Relaxed point defects in Ag2HgGeO4 (Fmm2)

Each is one defect in a periodic cell, named by the atoms that it adds and removes. Nearby atoms may have rearranged, and its site needn't be the most stable one. Unless it was free, the lattice is the bulk crystal's, which may come from another functional.

One O vacancy (Ag12Ge6Hg6O23), relaxed in r2SCAN:
47
Lattice="-3.3312 6.8439 5.3374 -6.6624 13.6877 0 -6.6624 -6.8439 0" pbc="T T T"
Ag -5.016 5.008 0.005
Ag -5.705 -1.172 0.052
Ag -2.3 2.102 0.075
Ag -7.697 7.993 0.095
O -9.923 8.167 1.374
O -13.383 8.922 1.402
O -6.615 11.6 1.402
O -10.197 12.29 1.481
O -9.907 5.341 1.598
O -6.784 -1.93 1.722
O -3.483 1.45 1.744
O -9.842 1.488 1.674
O -6.462 8.756 1.689
O -6.614 1.938 1.751
O -6.614 4.858 1.753
O -3.249 5.407 1.777
Hg -9.995 10.211 1.973
Hg -6.744 13.692 2.114
Ge -9.969 6.822 2.545
Ge -13.272 10.245 2.592
Ge -6.669 10.267 2.57
Ge -10.116 13.638 2.646
Ge -9.731 0.051 2.69
Ge -6.614 3.39 2.746
Hg -6.426 6.82 2.993
Hg -7.063 -0.015 3.126
Hg -9.956 3.498 3.175
Hg -3.27 3.335 3.38
O -11.456 6.903 3.495
O -11.795 10.181 3.542
O -8.146 10.306 3.52
O -8.614 13.53 3.585
O -8.595 6.924 3.676
O -11.518 13.565 3.737
O -14.562 10.113 3.821
O -5.339 10.4 3.754
O -7.974 3.351 3.888
O -5.268 3.471 3.902
O -4.312 7.044 3.943
Ag -8.426 1.315 5.132
Ag -14.79 12.124 5.232
Ag -5.218 5.464 5.285
Ag -12.07 5.687 5.258
Ag -11.536 8.632 5.269
Ag -8.567 8.924 5.295
Ag -11.52 11.616 5.332
Ag -7.878 14.782 5.294
